YPdZn (Cmcm)

The starting structure is a guess, made by putting other elements into another crystal's structure, and relaxing or resizing it with learned potentials.

We optimised the atoms and lattice with plane-wave r2SCAN, keeping the symmetry. For comparison we relaxed it with PBEsol.

Computing times, on virtual CPUs of a shared AMD EPYC server
Method | k-points | One run
r2SCAN | 9×9×7 | 64 s on 1 CPU
PBEsol | 9×9×7 | 45 s on 1 CPU
r2SCAN+SOC | 9×9×7 | 74 s on 2 CPUs
HSE06 | 7×7×6 | 58 s on 4 CPUs
HISS | 7×7×6 | 56 s on 4 CPUs
One run is the wall time to compute the 6-atom cell from scratch, at fixed geometry with those k-points, plus any analysis of its bands, orbitals and charges, which differs between methods.

The plasma energy is the unscreened one, from the bands' slopes on the Fermi surface, which was sampled on a fine grid of its own, and not on the k-mesh. It is not the plasmon's energy, which is shifted by transitions between bands. Among metals that have been measured, Drude fits to optical data mostly come within 10% of such values for simple and noble metals. They are up to about 40% lower for transition metals and their compounds, and lower still for strongly correlated ones. The mean over directions is a root mean square. The resistivity is only the part that phonons cause in a perfect, ordered crystal, by the Boltzmann equation with harmonic phonons and no thermal expansion. In tests, half of 74 compounds measured 1.1 to 2 times r2SCAN's value, or 1.2 to 2.1 times PBEsol's, in part from their defects. A quarter measured more, carbides often several times as much, and a few about a third less than was computed. The mean over directions is the inverse of the mean conductivity, and is near a polycrystal's value.

The crystal is orthorhombic (Cmcm). Its primitive cell in extended XYZ format, in Å:
6
Lattice="2.1654 -4.9176 0 2.1654 4.9176 0 0 0 5.4673" pbc="T T T"
Zn 0 0 0
Zn 0 0 2.734
Y 2.165 -2.026 1.367
Y 2.165 2.026 4.101
Pd 2.165 0.861 1.367
Pd 2.165 -0.861 4.101

Method | Formation energy (eV/atom) | Volume per atom (Å³) | Resistivity from phonons at 300 K (mean over directions), in μΩ cm | Drude plasma energy (mean over directions), in eV
r2SCAN | −0.763 | 19.41 | 19.2 | 4.74
PBEsol | −0.727 | 18.88 | 18.3 | 4.66

It has no band gap in r2SCAN. It has none in HSE06 or HISS either.

At 0 K, r2SCAN finds no imaginary vibration in a supercell of 108 atoms.